Relaxed point defects in Ca3P2 (C2/m)

Each is one defect in a periodic cell, named by the atoms that it adds and removes. Nearby atoms may have rearranged, and its site needn't be the most stable one. Unless it was free, the lattice is the bulk crystal's, which may come from another functional.

Ca in place of one P atom (Ca37P23, charge +1, atomic moments summing to 0.5 μB), relaxed in r2SCAN:
60
Lattice="-8.5634 6.6922 0.0048 6.9582 2.2307 10.6815 1.6053 8.9229 -10.6863" pbc="T T T"
Ca -1.333 11.157 -10.333
Ca -5.359 15.634 -8.625
Ca -5.033 12.893 -7.454
Ca 0.468 8.874 -7.058
Ca -2.544 11.061 -6.597
P 3.228 8.902 -5.734
P -5.342 11.062 -5.439
P -1.597 8.886 -5.102
P -1.599 13.314 -5.131
Ca 4.199 11.142 -4.036
Ca -4.415 13.383 -3.97
Ca -4.52 8.861 -3.882
Ca 1.01 4.504 -3.681
Ca 1.061 8.938 -3.699
Ca 1.029 13.316 -3.687
Ca -1.696 15.557 -3.103
Ca -1.732 6.699 -2.984
Ca -1.754 11.119 -3.023
P -7.697 8.966 -2.083
P 0.933 6.739 -2.029
P 0.879 11.106 -1.982
P 5.664 11.13 -1.488
P -2.916 4.465 -1.405
P -2.947 8.9 -1.413
P -2.852 13.407 -1.439
Ca 3.061 6.793 -0.314
Ca -5.62 8.978 -0.28
Ca 3.061 11.068 -0.322
Ca 0.035 4.55 -0.066
Ca 0.051 13.307 -0.071
Ca -0.064 8.898 -0.047
Ca -3.054 11.148 0.299
Ca -3.16 6.682 0.398
Ca 5.667 8.917 0.37
P 2.894 4.607 1.418
P 3.001 8.929 1.511
P 2.983 13.216 1.461
P -0.468 15.722 1.819
P -0.558 2.106 1.878
P -0.877 6.675 1.943
P -0.933 11.213 2.016
Ca 1.729 6.718 3.071
Ca 1.701 11.113 3.054
Ca 1.866 2.757 3.238
Ca -1.146 4.418 3.53
Ca -1.103 8.909 3.578
Ca -1.058 13.495 3.582
Ca 4.583 4.532 3.936
Ca -4.053 6.683 4.013
Ca 4.259 8.939 4.119
P 1.554 8.936 5.134
P 1.645 4.562 5.252
P 5.37 6.762 5.52
P -3.221 8.951 5.545
Ca 2.413 6.771 6.808
Ca -0.612 8.957 6.938
Ca 5.171 4.546 7.573
P -0.659 6.672 8.559
Ca -1.799 8.925 10.166
Ca 1.374 6.605 10.417

Ca in place of one P atom (Ca37P23, charge +3), relaxed in r2SCAN:
60
Lattice="-8.5634 6.6922 0.0048 6.9582 2.2307 10.6815 1.6053 8.9229 -10.6863" pbc="T T T"
Ca -6.882 15.604 -10.594
P 0.62 10.976 -8.47
Ca -5.093 13.179 -7.727
Ca 1.064 8.853 -6.702
Ca -2.374 11.293 -6.585
P -5.28 11.223 -5.512
P -1.487 8.903 -5.296
P -1.534 13.483 -5.107
Ca -4.307 8.945 -4.023
Ca 4.229 11.131 -3.951
Ca -4.341 13.456 -4.009
Ca 1.127 4.464 -3.551
Ca 1.093 13.402 -3.594
Ca 1.027 8.922 -3.441
Ca -1.695 6.681 -3.055
Ca -1.701 11.154 -3.074
Ca -1.662 15.633 -3.061
P 0.875 6.704 -1.871
P 0.884 11.175 -1.938
P 0.887 15.585 -1.861
P -7.713 8.947 -1.837
P -2.898 4.571 -1.511
P -2.829 8.93 -1.474
P -2.879 13.268 -1.534
P 5.777 11.137 -1.259
Ca 3.083 11.108 -0.361
Ca 3.083 6.751 -0.273
Ca -5.479 8.922 -0.297
Ca 0.123 4.579 0.019
Ca -0.061 8.945 0.049
Ca 0.066 13.269 -0.035
Ca -2.802 2.463 0.165
Ca 5.762 8.655 0.166
Ca -2.982 6.715 0.298
Ca -2.981 11.14 0.331
P 2.913 4.5 1.456
P 3.233 13.272 1.502
P -5.65 6.683 1.601
P 3.248 9.006 1.554
Ca 5.47 11.113 2.017
P -0.769 11.18 1.982
P -0.908 6.728 2.098
P 7.679 9.026 2.124
Ca 1.805 2.352 2.987
Ca 1.762 6.723 3.091
Ca 1.844 11.161 3.114
Ca -0.954 4.442 3.706
Ca -0.956 9.014 3.747
Ca -0.988 13.372 3.698
Ca -3.774 6.735 3.87
Ca 4.461 4.463 4.037
Ca 4.468 8.753 4.156
P 1.661 4.396 5.175
P 1.652 8.919 5.211
P 5.455 6.612 5.614
P -3.185 8.929 5.605
Ca 2.58 6.661 6.699
Ca -0.489 8.929 7.183
Ca 5.289 4.466 7.628
Ca 1.482 6.686 10.412

Ca in place of one P atom (Ca37P23, charge +5), loosely relaxed in r2SCAN:
60
Lattice="-8.5634 6.6922 0.0048 6.9582 2.2307 10.6815 1.6053 8.9229 -10.6863" pbc="T T T"
Ca 1.68 8.935 -10.551
P 0.629 10.97 -8.474
Ca -5.151 13.147 -7.83
Ca 0.916 8.943 -6.608
Ca -2.479 11.374 -6.617
P -5.287 11.259 -5.532
P -1.62 8.948 -5.405
P -1.657 13.574 -5.12
Ca -4.23 8.942 -4.033
Ca -4.433 13.314 -3.835
Ca 4.144 11.395 -3.72
Ca 1.06 13.6 -3.671
Ca 1.151 4.371 -3.608
Ca -1.717 6.437 -3.101
Ca 0.159 8.9 -3.136
Ca -1.662 11.394 -3.135
Ca -1.7 15.699 -3.035
P 1.111 11.243 -2.231
P 0.988 6.628 -1.981
P -7.626 8.916 -1.822
P 0.802 15.601 -1.757
P -2.567 8.925 -1.559
P -2.93 4.515 -1.535
P -2.862 13.291 -1.502
P 5.757 11.15 -1.204
Ca 3.123 6.743 -0.271
Ca -5.362 8.901 -0.34
Ca 3.053 11.052 -0.339
Ca 0.171 13.199 -0.104
Ca 0.213 4.521 -0.019
Ca -2.834 2.473 0.191
Ca -2.886 6.69 0.245
Ca 5.809 8.656 0.216
Ca 0.075 8.88 0.247
Ca -2.892 11.118 0.309
P 2.98 4.479 1.396
P 3.205 8.963 1.545
P 3.174 13.27 1.46
P -5.62 6.688 1.651
Ca 5.411 11.147 2.02
P -0.685 11.156 1.96
P -0.91 6.742 2.151
P 7.599 9.107 2.267
Ca 1.817 2.413 2.876
Ca 1.778 6.686 3.106
Ca 1.902 11.145 3.145
Ca -0.998 4.403 3.706
Ca -0.982 13.351 3.669
Ca -3.611 6.792 3.763
Ca -0.924 9.059 3.83
Ca 4.45 4.418 4.016
Ca 4.519 8.705 4.097
P 1.617 4.387 5.119
P 1.682 8.898 5.239
P 5.476 6.54 5.586
P -3.275 8.917 5.634
Ca 2.647 6.618 6.62
Ca -0.427 8.882 7.247
Ca 5.365 4.424 7.66
Ca 1.479 6.704 10.391

Ca in place of one P atom (Ca37P23, charge -1), relaxed in r2SCAN:
60
Lattice="-8.5634 6.6922 0.0048 6.9582 2.2307 10.6815 1.6053 8.9229 -10.6863" pbc="T T T"
Ca -1.386 11.207 -10.294
Ca -5.301 15.651 -8.594
Ca -5.046 12.88 -7.517
Ca 0.474 8.892 -7.075
Ca -2.549 11.152 -6.636
P 3.197 8.903 -5.735
P -5.326 11.075 -5.453
P -1.61 8.919 -5.13
P -1.561 13.328 -5.049
Ca 4.259 11.109 -4.058
Ca -4.414 13.411 -3.98
Ca -4.504 8.875 -3.882
Ca 1.012 4.509 -3.714
Ca 1.054 8.956 -3.72
Ca 1.077 13.31 -3.726
Ca -1.651 15.535 -3.067
Ca -1.725 6.712 -2.978
Ca -1.749 11.144 -3.014
P 0.954 6.748 -2.075
P -7.639 8.987 -2.1
P 0.981 15.557 -2.103
P 0.884 11.107 -1.995
P 5.687 11.151 -1.455
P -2.87 4.476 -1.419
P -2.908 8.902 -1.423
P -2.855 13.391 -1.406
Ca 3.072 11.047 -0.353
Ca 3.054 6.813 -0.326
Ca -5.579 8.962 -0.251
Ca 0.067 4.551 -0.087
Ca -0.065 8.91 -0.051
Ca 0.092 13.304 -0.067
Ca -3.063 11.119 0.333
Ca 5.67 8.92 0.37
Ca -3.174 6.683 0.479
P 2.859 4.645 1.375
P 2.884 13.168 1.408
P 3.018 8.936 1.51
P -0.506 15.725 1.833
P -0.588 2.103 1.853
P -0.774 6.692 1.878
P -0.923 11.189 2.029
Ca 1.774 6.698 3.079
Ca 1.712 11.108 3.051
Ca 1.799 2.814 3.179
Ca -1.344 4.447 3.397
Ca -1.125 8.865 3.568
Ca -1.063 13.483 3.557
Ca 4.595 4.402 3.925
Ca -4.089 6.701 4.059
Ca 4.294 8.945 4.102
P 1.591 8.925 5.138
P 1.742 4.546 5.273
P 5.374 6.735 5.488
P -3.124 8.911 5.651
Ca 2.485 6.761 6.809
Ca -0.539 8.93 6.982
Ca 5.208 4.523 7.593
Ca -1.765 8.95 10.196
Ca 1.416 6.641 10.44

Ca in place of one P atom (Ca37P23, charge -3), loosely relaxed in r2SCAN:
60
Lattice="-8.5634 6.6922 0.0048 6.9582 2.2307 10.6815 1.6053 8.9229 -10.6863" pbc="T T T"
Ca -1.432 11.178 -10.398
Ca -5.33 13.045 -7.759
Ca 0.288 8.919 -7.107
Ca -2.626 11.19 -6.603
Ca 3.596 8.967 -6.106
P -5.365 11.127 -5.545
P -1.801 8.904 -5.127
P -1.564 13.343 -5.109
Ca -4.556 8.931 -3.942
Ca 4.271 11.225 -3.895
Ca -4.325 13.349 -3.933
Ca 1.029 4.627 -3.659
Ca 1.108 8.926 -3.644
Ca 1.071 13.293 -3.627
Ca -1.836 6.728 -3.075
Ca -1.729 11.104 -3.07
Ca -1.852 15.601 -3.11
P -7.574 8.986 -2.045
P 0.848 15.569 -1.976
P 0.801 11.128 -1.882
P 0.679 6.738 -1.848
P -2.94 4.479 -1.432
P -2.945 8.92 -1.396
P 5.783 11.222 -1.407
P -2.85 13.301 -1.426
Ca 3.002 6.799 -0.417
Ca 3.049 11.089 -0.373
Ca -5.558 8.889 -0.245
Ca -0.021 4.497 -0.026
Ca -0.06 8.963 0.044
Ca 8.494 11.135 -0.031
Ca -0.074 13.326 -0.037
Ca 5.501 8.9 0.233
Ca -3.019 6.678 0.305
Ca -3.039 11.161 0.333
P 2.869 4.566 1.349
P 2.925 13.313 1.405
P 2.861 8.918 1.468
P -5.671 6.662 1.721
P -0.829 2.21 1.866
P 7.624 8.899 1.905
P -0.883 11.196 2.02
P -1.02 6.654 2.186
Ca 1.713 2.582 2.903
Ca 1.685 6.68 3.059
Ca 1.768 11.176 3.073
Ca -0.938 9.044 3.732
Ca -1.095 13.431 3.69
Ca -0.985 4.244 3.757
Ca -3.461 6.693 3.868
Ca 4.443 4.454 4.048
Ca 4.305 8.887 4.053
P 1.671 4.498 5.112
P 1.604 8.883 5.179
P 5.335 6.707 5.579
P -3.117 8.99 5.584
Ca 2.539 6.666 6.68
Ca -0.554 8.875 7.083
Ca 5.325 4.5 7.628
Ca 1.375 6.697 10.403

Ca in place of one P atom (Ca37P23, charge +2, atomic moments summing to 0.2 μB), loosely relaxed in r2SCAN:
60
Lattice="-8.5634 6.6922 0.0048 6.9582 2.2307 10.6815 1.6053 8.9229 -10.6863" pbc="T T T"
Ca -6.894 15.617 -10.604
P 0.628 10.981 -8.466
Ca -5.126 13.207 -7.695
Ca 1.032 8.827 -6.692
Ca -2.402 11.296 -6.576
P -5.263 11.209 -5.5
P -1.509 8.905 -5.293
P -1.528 13.487 -5.106
Ca -4.331 8.938 -4.011
Ca -4.367 13.541 -4.005
Ca 4.23 11.062 -3.939
Ca 1.134 4.503 -3.564
Ca 1.088 13.389 -3.584
Ca 1.217 8.908 -3.432
Ca -1.693 6.702 -3.068
Ca -1.707 11.131 -3.083
Ca -1.706 15.632 -3.043
P -7.684 8.963 -1.87
P 0.858 11.167 -1.933
P 0.874 15.585 -1.87
P 0.843 6.7 -1.842
P -2.905 4.578 -1.522
P -2.843 8.92 -1.466
P -2.823 13.215 -1.513
P 5.847 11.206 -1.2
Ca 3.106 11.081 -0.422
Ca 3.103 6.77 -0.323
Ca -5.482 8.921 -0.292
Ca 0.136 4.57 0.027
Ca 0.034 13.26 -0.044
Ca 5.729 8.669 0.116
Ca -0.051 8.953 0.051
Ca -2.813 2.508 0.2
Ca -2.979 6.711 0.294
Ca -2.979 11.125 0.344
P 2.91 4.504 1.454
P 3.235 9.007 1.544
P 3.216 13.272 1.495
P -5.643 6.682 1.581
Ca 5.463 11.122 1.985
P -0.775 11.176 2.007
P -0.915 6.718 2.107
P 7.645 9.02 2.091
Ca 1.8 2.326 3.008
Ca 1.767 6.721 3.075
Ca 1.854 11.165 3.105
Ca -0.942 4.434 3.72
Ca -0.952 9.003 3.748
Ca -0.978 13.39 3.702
Ca -3.786 6.73 3.875
Ca 4.459 4.452 4.046
Ca 4.472 8.76 4.144
P 1.676 4.39 5.192
P 1.647 8.911 5.204
P 5.454 6.612 5.608
P -3.172 8.924 5.607
Ca 2.589 6.665 6.689
Ca -0.5 8.923 7.177
Ca 5.291 4.46 7.644
Ca 1.463 6.686 10.41

Ca in place of one P atom (Ca37P23, charge +4, atomic moments summing to 0.2 μB), relaxed in r2SCAN:
60
Lattice="-8.5634 6.6922 0.0048 6.9582 2.2307 10.6815 1.6053 8.9229 -10.6863" pbc="T T T"
Ca -6.888 15.615 -10.588
P 0.635 10.983 -8.499
Ca -5.117 13.14 -7.772
Ca 1.025 8.891 -6.727
Ca -2.407 11.31 -6.594
P -5.288 11.24 -5.518
P -1.491 8.921 -5.312
P -1.581 13.507 -5.11
Ca -4.307 8.951 -4.012
Ca -4.314 13.375 -3.956
Ca 4.188 11.242 -3.833
Ca 1.127 4.453 -3.561
Ca 1.066 13.464 -3.62
Ca 0.895 8.873 -3.441
Ca -1.714 6.644 -3.055
Ca -1.664 11.163 -3.078
Ca -1.661 15.66 -3.051
P 0.985 11.181 -2.046
P 0.878 6.68 -1.863
P -7.68 8.94 -1.84
P 0.864 15.59 -1.825
P -2.912 4.563 -1.518
P -2.785 8.929 -1.48
P -2.855 13.259 -1.529
P 5.758 11.137 -1.25
Ca 3.098 6.753 -0.276
Ca -5.454 8.919 -0.296
Ca 3.069 11.072 -0.332
Ca 0.095 13.242 -0.063
Ca 0.125 4.541 0.026
Ca -0.046 8.929 0.066
Ca -2.822 2.464 0.163
Ca 5.785 8.648 0.174
Ca -2.97 6.707 0.288
Ca -2.968 11.132 0.339
P 2.919 4.511 1.441
P 3.217 13.262 1.489
P 3.252 8.983 1.562
P -5.659 6.684 1.658
Ca 5.443 11.115 2.008
P -0.726 11.177 1.951
P -0.937 6.743 2.138
P 7.653 9.05 2.164
Ca 1.82 2.401 2.946
Ca 1.753 6.73 3.097
Ca 1.86 11.149 3.122
Ca -0.967 4.42 3.707
Ca -0.995 13.36 3.683
Ca -3.651 6.752 3.802
Ca -0.953 9.057 3.771
Ca 4.429 4.464 4.046
Ca 4.49 8.743 4.15
P 1.634 4.391 5.168
P 1.656 8.925 5.218
P 5.462 6.596 5.615
P -3.242 8.924 5.613
Ca 2.599 6.661 6.677
Ca -0.471 8.915 7.202
Ca 5.319 4.466 7.639
Ca 1.478 6.697 10.415

One interstitial Ca atom (Ca73P48, charge +2), relaxed in r2SCAN:
121
Lattice="1.6053 8.9229 -10.6863 1.6053 -8.9229 -10.6863 -17.1269 0 0.0096" pbc="T T T"
Ca -8.378 -0.018 -21.056
P -10.998 -0.001 -19.863
P -6.144 -0.142 -19.499
Ca -12.188 -2.226 -18.282
Ca -3.559 -0.059 -18.341
Ca -12.187 2.249 -18.296
Ca -6.416 1.914 -17.833
Ca -6.387 -2.29 -17.749
Ca 2.18 0.026 -17.74
Ca -0.866 -2.236 -17.427
Ca -0.918 2.265 -17.406
Ca -9.561 -0.006 -17.3
P -3.747 -2.229 -16.225
P -12.285 0.027 -16.169
P -3.899 2.288 -16.23
P 0.012 -4.462 -15.87
P -0.023 0.026 -15.88
P -8.56 -2.23 -15.824
P -8.408 2.285 -15.817
P -0.023 4.461 -15.844
Ca -2.736 -4.459 -14.742
Ca -2.749 -0.004 -14.75
Ca -11.442 -2.233 -14.621
Ca -11.387 2.266 -14.646
Ca -2.852 4.464 -14.618
Ca -14.503 -4.461 -14.31
Ca -5.918 -2.289 -14.301
Ca -14.49 0.027 -14.308
Ca -14.473 4.461 -14.31
Ca -5.889 1.917 -14.213
Ca -0.119 -2.227 -13.766
Ca -0.117 2.247 -13.753
Ca -8.753 -4.46 -13.718
Ca -8.745 -0.058 -13.707
Ca -8.692 4.462 -13.653
P -5.899 4.464 -13.029
P -14.631 -6.707 -12.675
P -14.631 -2.215 -12.676
P -6.183 -4.46 -12.561
P -6.16 -0.142 -12.551
P -14.646 2.242 -12.644
P -14.646 6.682 -12.646
P -1.285 -4.461 -12.175
P -1.309 -0.002 -12.187
P -1.292 4.461 -12.155
P -9.875 -6.681 -12.092
P -9.875 -2.24 -12.091
P -9.847 2.248 -12.135
P -9.845 6.678 -12.132
Ca -3.919 -4.461 -11.031
Ca -3.927 -0.021 -10.992
Ca -12.507 2.234 -10.952
Ca -3.944 4.462 -11.033
Ca -12.506 6.691 -10.953
Ca -12.513 -6.694 -10.946
Ca -12.513 -2.226 -10.946
Ca -6.962 -6.698 -10.682
Ca -15.517 -4.461 -10.689
Ca -6.962 -2.223 -10.682
Ca -15.519 0.001 -10.676
Ca -6.949 2.225 -10.681
Ca -15.52 4.462 -10.663
Ca -6.948 6.698 -10.681
Ca -1.405 -6.689 -10.409
Ca -1.405 -2.233 -10.41
Ca -9.984 0.023 -10.371
Ca -1.398 2.228 -10.416
Ca -1.399 6.695 -10.416
Ca -9.967 -4.461 -10.33
Ca -9.991 4.462 -10.332
P -4.037 2.242 -9.272
P -4.037 6.682 -9.271
P -4.065 -6.676 -9.23
P -12.619 -4.46 -9.208
P -4.064 -2.246 -9.228
P -12.602 0.004 -9.176
P -12.626 4.463 -9.188
P -7.751 0.143 -8.813
P -7.727 4.461 -8.802
P 0.735 -6.68 -8.717
P 0.735 -2.241 -8.719
P 0.72 2.216 -8.687
P 0.72 6.709 -8.688
P -8.012 -4.463 -8.334
Ca -5.219 -4.461 -7.711
Ca -5.166 0.059 -7.655
Ca -13.795 -2.245 -7.61
Ca -13.792 2.228 -7.597
Ca -5.159 4.461 -7.644
Ca -8.025 -1.915 -7.15
Ca 0.563 -4.459 -7.053
Ca 0.578 -0.026 -7.054
Ca -7.994 2.29 -7.062
Ca 0.591 4.463 -7.053
Ca -11.057 -4.463 -6.745
Ca -2.525 -2.265 -6.717
Ca -2.472 2.235 -6.741
Ca -11.164 0.006 -6.613
Ca -11.176 4.46 -6.621
P -13.888 -4.46 -5.519
P -5.505 -2.285 -5.546
P -13.889 -0.025 -5.483
P -5.352 2.232 -5.538
P -13.925 4.463 -5.493
Ca -7.756 -4.461 -5.339
P -1.627 -0.025 -5.194
P -10.013 -2.287 -5.133
P -10.166 2.23 -5.137
Ca -4.353 0.007 -4.062
Ca -12.993 -2.263 -3.956
Ca -13.047 2.236 -3.935
Ca -16.092 -0.025 -3.623
Ca -7.525 2.292 -3.615
Ca -7.497 -1.914 -3.531
Ca -1.725 -2.247 -3.067
Ca -1.724 2.227 -3.08
Ca -10.352 0.06 -3.021
P -7.765 0.144 -1.866
P -2.913 0.003 -1.499
Ca -5.532 0.02 -0.306
Ca -17.125 0.001 0.01

One Ca vacancy (Ca71P48, charge -2), relaxed in r2SCAN:
119
Lattice="1.6053 8.9229 -10.6863 1.6053 -8.9229 -10.6863 -17.1269 0 0.0096" pbc="T T T"
Ca 3.183 0.01 -21.211
Ca -8.352 0.001 -21.07
P -10.992 -0.003 -19.931
P -6.131 -0.003 -19.465
Ca -12.201 -2.166 -18.262
Ca -3.524 -0.014 -18.291
Ca -12.177 2.181 -18.262
Ca -6.373 -2.216 -17.77
Ca -6.344 2.22 -17.778
Ca -0.809 -2.246 -17.502
Ca -0.881 2.253 -17.47
Ca -9.491 0.01 -17.321
Ca 2.235 0.017 -17.255
P -3.792 -2.246 -16.257
P -12.149 0.009 -16.262
P -3.759 2.26 -16.26
P -0.278 0.003 -15.968
P 0.014 -4.467 -15.864
P -8.448 2.227 -15.855
P 0.013 4.475 -15.865
P -8.494 -2.221 -15.843
Ca -2.742 -4.392 -14.727
Ca -2.837 0 -14.738
Ca -2.736 4.413 -14.723
Ca -11.864 -2.108 -14.466
Ca -11.943 2.105 -14.434
Ca -14.533 -4.539 -14.272
Ca -5.941 -2.213 -14.343
Ca -5.918 2.226 -14.348
Ca -14.547 4.57 -14.273
Ca 0.065 -2.067 -13.857
Ca 0.055 2.073 -13.853
Ca -8.774 -4.36 -13.765
Ca -8.788 0.015 -13.811
Ca -8.773 4.347 -13.771
P -6.14 -4.429 -12.652
P -14.518 -2.287 -12.688
P -6.13 0.008 -12.653
P -14.52 2.305 -12.696
P -6.138 4.437 -12.65
P -14.723 -6.731 -12.58
P -14.752 6.744 -12.555
P -1.269 -4.444 -12.177
P -1.263 0.003 -12.188
P -1.265 4.446 -12.178
P -9.863 6.694 -12.155
P -9.862 -6.687 -12.146
P -9.917 -2.219 -12.126
P -9.936 2.223 -12.131
Ca -12.513 -6.696 -10.969
Ca -3.93 -4.437 -11.027
Ca -3.925 0.006 -11.022
Ca -3.926 4.444 -11.028
Ca -12.513 6.701 -10.983
Ca -12.509 -2.255 -10.879
Ca -15.413 -0.002 -10.886
Ca -12.521 2.264 -10.867
Ca -6.931 -6.678 -10.705
Ca -15.509 -4.438 -10.691
Ca -6.98 -2.214 -10.709
Ca -6.967 2.227 -10.705
Ca -15.507 4.435 -10.693
Ca -6.93 6.679 -10.707
Ca -1.381 -6.674 -10.388
Ca -9.97 -4.464 -10.372
Ca -1.36 -2.217 -10.441
Ca -9.981 0.004 -10.388
Ca -1.363 2.22 -10.437
Ca -9.975 4.474 -10.383
Ca -1.375 6.685 -10.409
P -4.049 -6.665 -9.277
P -4.037 6.671 -9.281
P -12.602 -4.499 -9.159
P -4.011 -2.211 -9.246
P -12.601 0.002 -9.16
P -4.015 2.225 -9.244
P -12.613 4.515 -9.16
P -7.786 -4.448 -8.741
P 0.769 -2.241 -8.719
P -7.831 0.008 -8.684
P 0.78 2.243 -8.732
P -7.797 4.462 -8.742
P 0.664 -6.768 -8.551
P 0.617 6.787 -8.515
Ca -5.192 -4.448 -7.645
Ca -13.769 -2.243 -7.569
Ca -5.203 0.006 -7.636
Ca -13.766 2.245 -7.567
Ca -5.2 4.488 -7.641
Ca -7.998 -2.248 -7.062
Ca 0.593 0.005 -7.092
Ca -7.999 2.264 -7.061
Ca 0.603 -4.461 -7.033
Ca 0.611 4.454 -7.029
Ca -2.503 -2.222 -6.712
Ca -11.082 0.003 -6.678
Ca -2.531 2.235 -6.698
Ca -11.134 -4.528 -6.621
Ca -11.149 4.527 -6.614
P -13.937 -4.469 -5.453
P -5.341 -2.242 -5.532
P -13.927 -0.002 -5.486
P -5.344 2.259 -5.536
P -13.932 4.466 -5.456
P -10.18 -2.244 -5.167
P -1.598 0.006 -5.172
P -10.181 2.248 -5.162
Ca -12.945 -2.234 -3.993
Ca -4.498 0.012 -3.99
Ca -12.967 2.229 -3.977
Ca -7.543 -2.293 -3.65
Ca -7.54 2.3 -3.652
Ca -16.114 -0.001 -3.58
Ca -1.794 -2.193 -3.064
Ca -10.285 0.007 -3.07
Ca -1.782 2.213 -3.063
P -7.646 0.004 -2.066
P -2.948 0.011 -1.471
Ca -5.557 0.005 -0.3
